Relaxed surfaces of Zr2SiAsPo2 (P-4m2)

Miller indices refer to the conventional cell with roughly a = 3.8 Å, c = 10.4 Å. A slab's termination, or an adsorbate's site, needn't be the most stable one. Unless it was free, the lattice is the bulk crystal's, which may come from another functional.

A (001) slab with H added as an adsorbate (As2HPo4Si2Zr4), relaxed in RPBE with the first 8 atoms held:
13
Lattice="3.7886 3.7886 0 -3.7886 3.7886 0 0 0 22.2062" pbc="T T F"
Po 0 1.894 6.214
Po 0 5.683 6.214
Zr -1.894 3.789 7.767
Zr 1.894 3.789 7.767
Si 0 0 9.853
As -1.894 1.894 9.853
As 1.894 1.894 9.853
Si 0 3.789 9.853
Zr -0.001 1.894 11.977
Zr 0 5.683 11.991
Po -1.894 3.789 13.506
Po 1.894 3.788 13.506
H -0.002 1.894 13.872
